Relaxed structures: amorphous Ge23P11Te54Se12

A learned potential made each cell by melting and quenching, and DFT then relaxed it at 0 K.

A cell of the glass, with its volume free (Ge23P10Se12Te53), relaxed in r2SCAN+rVV10:
98
Lattice="14.7903 0 0 0 14.7903 0 0 0 14.7903" pbc="T T T"
Te 6.505 5.175 0.336
P 10.365 6.22 0.657
Te 3.145 1.845 0.757
Te 9.866 14.632 0.943
P 8.39 3.654 1.306
Te 12.563 7.108 1.443
Te 4.625 13.294 1.62
Ge 12.269 13.764 1.638
Te 2.448 11.614 1.739
Te 11.602 11.244 1.982
Se 4.414 7.861 2.276
P 9.743 5.024 2.369
Te 1.065 4.96 2.566
Te 11.551 3.224 2.758
Te 1.082 0.538 2.887
Ge 13.263 5.168 3.058
Te 7.479 8.465 3.34
Ge 3.19 9.677 3.322
Te 7.196 1.377 3.425
Se 5.142 4.398 3.457
Te 8.526 12.33 3.522
Te 0.891 8.612 3.692
Te 13.17 0.09 3.811
Ge 1.934 2.775 4.113
Te 10.098 8.309 4.13
Te 13.328 10.82 4.071
Ge 4.513 6.558 4.294
Ge 10.581 13.766 4.464
Te 6.505 13.767 4.8
Ge 9.467 3.004 5.118
Ge 5.795 2.855 5.179
Se 6.307 7.609 5.512
Te 4.403 10.493 5.513
Ge 13.138 5.281 5.57
Te 2.708 12.631 5.671
Te 2.39 6.767 5.801
Te 3.951 1.139 6.043
Te 14.75 3.058 6.021
Ge 10.073 9.888 6.223
Te 11.727 11.984 6.168
Te 13.291 7.818 6.285
Te 10.046 0.699 6.434
Se 0.653 11.528 6.669
Ge 8.999 6.307 6.796
Te 7.502 3.653 6.969
Te 11.111 4.375 6.965
Se 7.945 10.646 7.046
Te 3.907 4.893 7.4
Ge 7.569 14.732 7.4
Ge 1.777 3.357 8.081
Te 11.045 8.211 8.069
Te 9.083 12.587 8.301
Ge 4.184 0.333 8.63
Te 0.338 5.563 8.775
Te 1.547 0.095 8.901
Ge 0.948 12.253 8.933
Te 7.531 6.364 9.099
Te 5.308 12.869 9.342
Te 12.594 14.318 9.293
Te 2.7 10.466 9.735
Se 14.257 8.799 9.891
Te 13.383 11.614 9.905
Te 7.993 1.185 10.146
Te 5.371 2.189 10.096
Te 2.966 6.804 10.098
Te 8.287 8.875 10.062
Se 12.873 3.17 10.567
Ge 12.453 7.319 10.877
Ge 0.013 4.467 11.053
Ge 7.111 13.677 11.121
P 13.864 14.569 11.444
Ge 0.995 8.001 11.547
Te 9.045 11.951 11.653
Se 1.788 3.084 11.828
Ge 3.873 4.631 11.754
Te 9.433 5.487 11.882
Te 4.984 7.743 11.944
Ge 2.812 11.175 12.246
P 13.248 1.763 12.291
Ge 9.336 8.037 12.345
P 11.249 0.897 12.591
Se 14.258 6.276 12.579
Te 11.65 9.109 12.743
Se 2.576 13.511 12.742
P 12.347 13.754 12.878
Se 5.049 10.892 13.031
Se 6.402 14.608 13.194
Te 1.213 9.61 13.582
Te 3.481 6.283 13.839
Ge 4.681 13.101 13.808
P 10.888 4.753 13.854
Te 5.417 2.882 14.089
P 9.431 3.119 14.2
Te 7.687 8.755 14.264
Te 8.61 11.379 14.357
P 11.103 1.711 14.649
Te 14.102 14.208 14.664
Te 1.267 3.765 14.771

A cell of the glass, with its volume free (Ge23P12Se12Te55), relaxed in r2SCAN+rVV10:
102
Lattice="14.9377 0 0 0 14.9377 0 0 0 14.9377" pbc="T T T"
Te 4.256 10.423 0.162
Te 13.552 4.577 0.398
Te 4.319 1.979 0.505
Te 6.152 4.023 0.636
Te 14.43 7.248 0.898
Ge 8.022 2.292 1.131
Te 10.989 13.727 1.102
Se 10.315 2.9 1.203
Te 13.199 10.749 1.319
Te 2.06 5.844 1.544
Te 4.235 7.453 1.746
Te 11.009 7.548 1.91
Te 1.805 13.443 1.866
Se 7.058 8.893 2.108
Ge 4.038 11.966 2.209
Te 13.03 0.215 2.364
Se 5.964 13.243 2.433
Te 0.759 10.377 2.573
Se 7.69 1.184 3.249
Ge 9.129 8.764 3.285
Se 9.82 11.154 3.432
Te 0.501 2.35 3.476
Ge 14.668 8.128 3.527
Te 8.548 5.187 3.729
Ge 12.371 11.296 3.842
Te 11.515 4.885 4.027
Se 4.363 1.216 4.052
Te 4.917 5.045 4.095
Te 3.574 10.437 4.284
Ge 11.404 0.089 4.469
Ge 8.633 2.83 4.701
Ge 14.207 4.315 4.763
Te 12.512 8.69 4.783
Te 1.074 6.366 4.875
Ge 6.199 13.516 4.892
P 10.997 2.55 4.985
Ge 2.214 1.274 5.12
Se 6.635 11.031 5.461
Ge 3.859 12.754 5.621
Te 1.474 13.767 5.589
Ge 4.96 2.911 5.654
Ge 8.951 10.874 5.741
Te 9.224 8.226 5.888
Te 4.59 7.011 6.05
Se 13.318 14.909 6.007
Te 7.262 2.369 6.892
Te 8.627 14.276 7.143
Te 2.874 2.71 7.206
Te 14.339 11.132 7.157
Ge 11.586 2.948 7.262
Te 14.133 3.554 7.327
Te 6.88 6.644 7.499
Te 10.411 12.177 7.68
Te 4.069 11.657 8.044
Ge 12.374 14.154 8.015
Te 9.957 4.843 8.076
Te 13.84 6.817 8.066
P 2.28 8.258 8.758
Ge 13.778 9.292 8.926
Te 5.039 5.046 8.971
Se 5.461 0.318 9.198
Te 11.314 1.259 9.232
Te 14.333 12.924 9.287
Ge 11.641 6.308 9.368
Ge 7.338 13.792 9.399
Te 10.134 8.442 9.543
Te 6.857 11.246 9.715
Te 3.329 13.732 9.681
P 4.203 8.732 9.878
P 2.07 6.431 10.13
P 0.861 9.298 10.096
Te 12.066 9.983 10.745
Te 6.543 3.715 10.865
Ge 1.788 11.394 10.897
Te 0.231 2.955 11.232
Te 2.998 3.108 11.242
P 3.91 7.001 11.315
P 8.836 11.339 11.346
Te 9.205 13.831 11.279
P 0.802 7.67 11.585
P 3.604 10 11.588
Te 12.256 5.54 11.79
Te 8.036 5.878 11.822
Te 10.102 3.888 12.037
P 2.654 8.338 12.717
Te 4.324 1.128 12.828
Te 6.673 8.896 12.783
Te 12.196 1.463 12.913
Te 13.574 13.879 12.88
P 0.949 0.082 13.03
P 7.611 11.276 13.166
Te 0.492 11.206 13.262
Te 4.486 12.843 13.648
Ge 0.483 3.558 13.775
Te 2.608 5.119 13.773
Se 8.079 0.773 14.216
Ge 1.964 13.205 14.194
Se 9.368 10.658 14.583
Ge 10.422 0.939 14.763
Te 9.394 6.36 14.838
Se 0.819 1.398 14.86
Ge 8.164 8.621 14.893

A cell of the glass, with its volume free (Ge23P10Se12Te53), relaxed in r2SCAN+rVV10:
98
Lattice="14.7766 0 0 0 14.7766 0 0 0 14.7766" pbc="T T T"
Ge 0.616 4.228 0.118
Se 1.006 14.265 0.281
Te 6.867 4.736 0.414
Se 4.457 1.587 0.511
Ge 11.004 12.385 0.576
Te 8.423 12.929 0.6
Te 0.426 10.185 0.675
Ge 11.629 5.454 0.943
Ge 2.02 12.23 1.023
Te 12.372 1.32 1.107
Se 11.383 10.169 1.362
Ge 8.471 2.933 1.481
Te 5.832 10.097 2.094
P 9.231 10.137 2.149
Te 13.378 6.908 2.263
Ge 11.826 13.869 2.323
Te 1.155 3.477 2.589
Te 10.284 4.27 2.869
Ge 14.075 1.7 3.042
Te 2.745 8.043 2.987
Te 9.135 7.797 3.067
Se 13.801 12.791 3.119
Te 6.571 2.65 3.231
P 2.885 12.097 3.203
P 3.266 14.257 3.448
P 0.486 14.475 3.476
Te 5.809 14.003 3.611
Te 9.913 13.794 4.099
Te 4.391 6.195 4.196
Ge 9.64 11.206 4.236
Ge 5.713 11.491 4.291
Te 0.68 8.88 4.611
Te 12.518 6.187 4.796
Te 12.254 1.696 4.969
Ge 1.714 11.239 5.075
Ge 10.726 8.049 5.183
Se 11.622 10.254 5.203
Te 6.457 7.644 5.328
Se 3.433 2.027 5.41
Te 8.244 2.828 5.5
P 2.886 14.596 5.646
P 0.663 0.011 5.678
Te 7.751 11.076 5.971
Te 4.013 11.003 6.251
Te 0.111 12.59 6.695
Te 6.19 4.206 6.838
Se 2.191 6.549 7.128
Te 12.653 3.296 7.215
Se 6.268 0.124 7.306
Ge 4.805 2.047 7.368
Te 9.595 7.522 7.51
Te 10.603 14.068 7.5
Te 13.739 8.962 7.991
P 4.115 5.898 8.146
Te 5.654 7.854 8.06
Te 0.953 2.546 8.514
Te 8.979 2.847 8.641
Ge 11.276 1.563 8.71
Ge 1.183 7.866 8.873
Ge 11.683 7.768 9.087
Se 6.195 12.008 9.192
Te 10.594 11.969 9.346
P 5.8 14.28 9.419
Te 14.567 0.224 9.468
Te 2.811 9.856 9.46
Te 3.485 2.233 9.62
Te 12.377 5.417 10.018
Ge 9.822 4.625 10.321
Ge 8.203 12.22 10.485
Te 3.87 6.113 10.727
Te 1.124 6.163 10.833
Te 7.916 0.001 10.89
Te 7.84 6.245 10.919
Te 12.556 1.366 10.998
Te 10.877 9.169 11.17
P 1.896 9.834 11.76
P 6.145 9.406 11.886
Se 0.899 11.857 11.882
Se 5.957 2.468 11.958
Te 3.828 13.798 12.214
Te 9.951 3.199 12.527
Te 13.186 8.481 12.541
Se 7.684 10.993 12.501
Te 1.536 2.703 12.816
Ge 3.996 9.862 12.947
Te 12.23 12.795 13.119
Ge 6.22 0.362 13.222
Ge 13.972 10.887 13.247
Ge 8.578 5.345 13.271
Ge 4.58 3.568 13.666
Ge 2.747 0.658 13.926
Te 12.944 3.984 13.982
Te 6.793 8.181 13.962
Te 3.91 7.505 14.204
Te 10.233 7.096 14.256
Te 9.004 0.782 14.595
Te 0.974 6.787 14.563
Te 4.532 11.936 14.719

A cell of the glass, with its volume free (Ge23P12Se12Te55), relaxed in r2SCAN+rVV10:
102
Lattice="14.7423 0 0 0 14.7423 0 0 0 14.7423" pbc="T T T"
Te 9.781 0.277 0.006
Ge 0.702 1.584 0.127
Te 2.765 7.331 0.095
Te 6.187 14.455 0.074
Te 9.737 6.318 0.228
Se 1.554 3.759 0.253
Te 9.876 10.859 0.303
Te 5.97 6.879 0.772
Te 12.647 12.458 0.939
Ge 7.432 1.957 1.02
P 0.924 11.842 1.129
P 13.354 1.879 1.272
Te 2.309 0.044 1.474
Ge 11.789 0.056 1.622
P 0.119 9.765 1.623
Te 13.507 5.655 1.807
P 3.002 11.346 1.826
Te 9.27 4.402 2.131
Te 5.134 2.938 2.315
Ge 6.691 5.059 2.53
P 2.155 9.409 2.529
Te 8.254 12.12 2.541
Te 5.765 9.023 2.612
Te 10.189 8.404 2.742
P 14.437 12.217 2.937
Ge 13.716 3.407 3.138
Se 3.03 5.873 3.202
Te 0.282 14.584 3.507
Te 5.318 13.371 3.976
Te 8.457 0.121 4.127
Te 14.177 7.017 4.129
Ge 4.649 7.277 4.211
Ge 9.425 10.482 4.235
Te 11.247 14.688 4.194
Te 1.238 3.085 4.326
Te 1.927 10.973 4.494
Se 6.463 5.83 4.784
Te 11.874 3.294 4.986
Te 9.816 6.81 5.119
Te 7.942 2.677 5.237
Ge 4.883 10.951 5.182
Ge 1.673 5.612 5.25
Te 11.895 10.339 5.329
Te 3.436 0.008 5.391
Ge 12.241 5.851 5.537
Te 7.635 10.622 6.136
Se 3.801 8.244 6.191
P 13.403 13.149 6.169
Te 0.095 9.571 6.897
Te 4.522 3.214 7.11
P 11.671 12.125 7.102
Ge 7.735 8.132 7.329
Ge 6.811 2.019 7.505
Te 9.469 4.801 7.5
Se 4.348 11.546 7.544
P 0.18 12.067 7.457
Te 14.163 0.44 7.599
Ge 4.509 13.913 7.608
Se 13.065 6.38 7.718
Se 6.856 14.393 7.703
Ge 4.79 6.781 8.036
Se 10.202 0.413 8.074
Se 9.898 8.807 8.437
Te 0.852 3.315 8.653
Ge 10.887 6.584 8.738
Se 2.431 6.828 8.817
P 13.134 11.762 8.773
P 13.201 9.559 8.862
Ge 12.202 0.893 9.263
Ge 3.245 2.512 9.268
Te 6.022 8.969 9.416
Te 7.919 3.124 9.671
Te 3.329 14.684 9.801
Te 8.66 11.709 9.873
Te 12.114 3.353 10.195
Ge 9.524 14.158 10.151
Te 1.591 10.997 10.313
P 14.408 9.342 10.69
Te 7.321 6.916 10.803
Ge 2.605 6.084 11.035
Ge 9.384 8.682 11.011
Ge 14.605 3.303 11.075
Te 4.079 3.911 11.337
Te 11.431 6.826 11.279
Se 11.682 14.344 11.281
Te 7.769 0.89 11.472
Te 12.712 10.822 11.835
Te 0.228 5.691 12.044
Te 7.139 12.117 12.22
Te 0.429 0.981 12.291
Te 3.591 8.119 12.349
Te 9.233 4.698 12.613
Ge 10.6 1.975 12.665
Te 1.327 11.97 12.908
Te 3.939 0.733 13.595
Te 6.886 3.686 13.744
Te 7.585 9.847 13.695
Te 11.953 9.111 13.895
Te 3.765 11.254 14.073
Ge 3.897 3.382 14.419
Te 12.366 3.423 14.363
Se 0.346 8.348 14.587

A cell of the glass, with its volume free (Ge23P10Se12Te53), relaxed in r2SCAN+rVV10:
98
Lattice="14.6395 0 0 0 14.6395 0 0 0 14.6395" pbc="T T T"
Te 5.202 3.007 0.005
Se 9.556 4.706 0.257
Te 5.554 7.11 0.387
Ge 0.971 10.909 0.53
Te 0.075 4.613 0.563
Te 1.71 0.696 0.866
Te 12.868 12.908 1.017
Te 8.433 8.497 1.087
Te 6.621 13.728 1.06
Ge 13.778 0.742 1.298
Te 10.393 10.54 1.333
Te 7.89 1.682 1.394
Te 5.441 10.808 1.4
Te 3.73 4.323 1.968
Te 2.911 11.915 2.417
Te 10.053 0.262 2.548
Ge 2.398 2.245 2.85
Te 14.385 9.428 2.88
Te 7.253 5.649 3.277
Te 12.915 1.945 3.444
Ge 13.442 11.87 3.376
Te 3.922 8.044 3.493
P 7.667 12.8 3.631
Ge 9.533 11.167 3.714
Te 0.096 5.732 3.87
Te 11.154 7.439 4.032
Ge 2.187 9.901 4.038
Ge 0.492 3.141 4.144
Se 3.593 0.694 4.229
Te 0.789 13.209 4.308
Te 9.723 5.101 4.492
P 5.735 12.26 4.592
Te 8.603 0.061 4.924
Te 8.888 8.934 4.916
Te 11.519 12.216 5.075
Se 6.186 2.922 5.639
Ge 6.163 5.302 5.576
Te 3.764 6.312 5.837
Te 6.129 10.182 5.988
Se 12.163 4.125 6.11
Ge 2.803 1.286 6.407
Se 0.879 2.69 6.45
Te 0.489 6.767 6.398
Te 1.644 11.088 6.387
Se 5.737 13.762 6.377
Ge 11.158 1.855 6.481
Ge 4.734 2.425 7.453
Te 7.866 6.023 7.492
Ge 13.053 5.739 7.656
Ge 6.565 12.019 7.809
Te 2.081 13.935 8.042
Te 12.748 0.541 8.224
Te 11.508 7.765 8.22
Se 2.602 9.144 8.177
Te 9.203 2.503 8.286
Te 3.754 4.601 8.492
Te 8.269 9.263 8.592
Te 8.986 11.944 8.833
Te 13.233 11.131 8.889
Te 5.928 0.83 9.114
Ge 6.031 5.639 9.31
P 10.416 4.412 9.387
Se 13.928 4.63 9.584
Se 5.031 11.553 9.592
Te 10.444 0.299 9.851
Te 1.817 1.475 9.867
Ge 12.907 8.89 10.151
Ge 3.825 14.3 10.337
P 12.141 3.428 10.429
Ge 1.797 9.601 10.36
Ge 6.417 9.745 10.354
Se 6.844 3.843 10.731
Te 4.931 7.592 10.721
Se 0.282 7.754 10.712
Te 0.579 11.932 10.738
Ge 9.007 4.716 11.268
Te 9.021 7.236 11.727
Te 11.592 12.997 11.788
Te 7.895 0.38 11.928
Te 14.136 0.557 12.235
P 0.34 2.972 12.192
Te 2.75 5.317 12.257
P 11.863 4.578 12.364
Te 11.906 9.725 12.5
Te 7.419 10.431 12.637
Ge 3.053 9.846 12.668
Te 5.391 13.97 12.934
P 10.021 3.508 13.025
Ge 5.372 5.258 13.024
Te 2.642 12.398 13.167
P 13.312 3.382 13.558
Te 9.529 13.507 13.572
P 1.899 3.535 13.735
Ge 5.283 9.417 13.777
P 12.492 1.407 14.05
Ge 9.904 6.985 14.176
Te 12.436 7.687 14.246
Se 1.809 8.719 14.362

A cell of the glass, with its volume free (Ge23P12Se12Te55), relaxed in r2SCAN+rVV10:
102
Lattice="15.0621 0 0 0 15.0621 0 0 0 15.0621" pbc="T T T"
Te 0.801 4.098 0.029
Te 6.297 3.254 0.208
Te 3.169 13.37 0.209
Ge 2.305 7.6 0.252
Te 8.758 13.636 0.282
Te 11.44 10.61 0.553
Ge 0.559 13.531 0.7
Ge 5.741 8.259 0.86
Se 7.409 9.976 1.133
Se 3.611 9.359 1.171
Te 8.62 2.298 1.483
Te 12.114 5.183 1.703
Se 0.234 11.488 1.805
Te 2.551 1.842 2.007
Te 1.838 5.784 2.039
Ge 10.299 12.471 1.966
Te 0.068 0.657 2.131
Te 9.466 5.347 2.475
Te 6.029 6.283 2.543
Ge 3.688 14.62 2.608
Se 12.293 13.699 2.654
Te 6.248 15.025 2.96
Te 9.68 8.051 3.172
Se 5.169 11.184 3.227
P 10.933 1.844 3.675
Te 13.35 5.837 4.127
Ge 3.872 6.766 4.083
Ge 6.767 12.706 4.071
Te 9.188 11.687 4.193
Ge 0.163 12.196 4.2
P 9.706 0.065 4.346
Te 1.49 9.766 4.299
Te 2.457 13.742 4.687
Ge 11.615 7.681 4.803
Te 12.548 10.164 4.752
P 11.64 14.116 4.836
P 12.553 1.105 5.032
P 10.516 3.328 5.295
Ge 3.803 10.991 5.295
Te 1.72 3.888 5.486
P 4.545 8.6 5.55
Te 4.518 4.63 5.611
Te 7.438 6.012 5.801
Te 8.163 2.666 5.894
Te 6.932 8.835 6.116
Se 6.571 13.275 6.409
P 9.402 0.52 6.471
P 11.262 1.773 6.764
Ge 1.039 9.143 6.803
Te 14.699 6.945 7
Se 10.766 7.08 6.989
Ge 12.647 10.463 7.331
P 6.117 11.269 7.381
Te 4.049 0.763 7.49
Ge 1.937 2.316 7.498
Se 0.053 0.855 7.619
Te 3.235 7.966 7.573
Te 15.034 11.245 8.028
Ge 12.629 8.105 8.051
Te 10.642 11.98 8.166
Te 7.644 5.788 8.548
Te 3.954 12.104 8.49
P 9.168 10.018 8.75
Te 5.024 4.867 8.999
P 7.352 11.196 9.271
Te 1.65 3.852 9.604
Ge 0.356 0.258 9.892
Te 4.948 1.324 9.996
Te 6.132 9.147 10.087
Te 13.134 14.002 10.081
Se 1.867 13.453 10.346
Te 8.832 3.085 10.466
Te 13.214 7.745 10.551
Ge 4.386 10.94 10.791
Ge 9.771 9.536 11.036
Te 11.65 3.019 11.13
Te 2.823 7.468 11.157
P 1.306 1.999 11.25
Ge 3.75 14.514 11.437
Te 9.181 7.047 11.541
Te 12.275 10.131 11.493
Te 6.022 4.49 11.628
Se 9.558 14.583 11.645
Ge 11.799 0.472 11.698
Te 2.232 10.012 11.925
Te 5.432 12.739 12.369
Ge 8.691 1.628 12.598
Te 14.413 2.604 12.611
Se 8.513 10.787 12.685
Te 3.638 4.116 13.183
Te 14.552 5.85 13.293
Te 14.5 13.271 13.414
Ge 3.677 6.689 13.475
Ge 10.534 12.759 13.498
Te 2.727 0.578 13.595
Te 6.36 1.021 13.581
Se 5.933 7.421 13.721
Te 10.256 7.234 14.052
Te 12.409 14.927 14.248
Te 10.332 2.72 14.384
Te 14.992 8.338 14.546
Ge 9.205 9.546 14.648
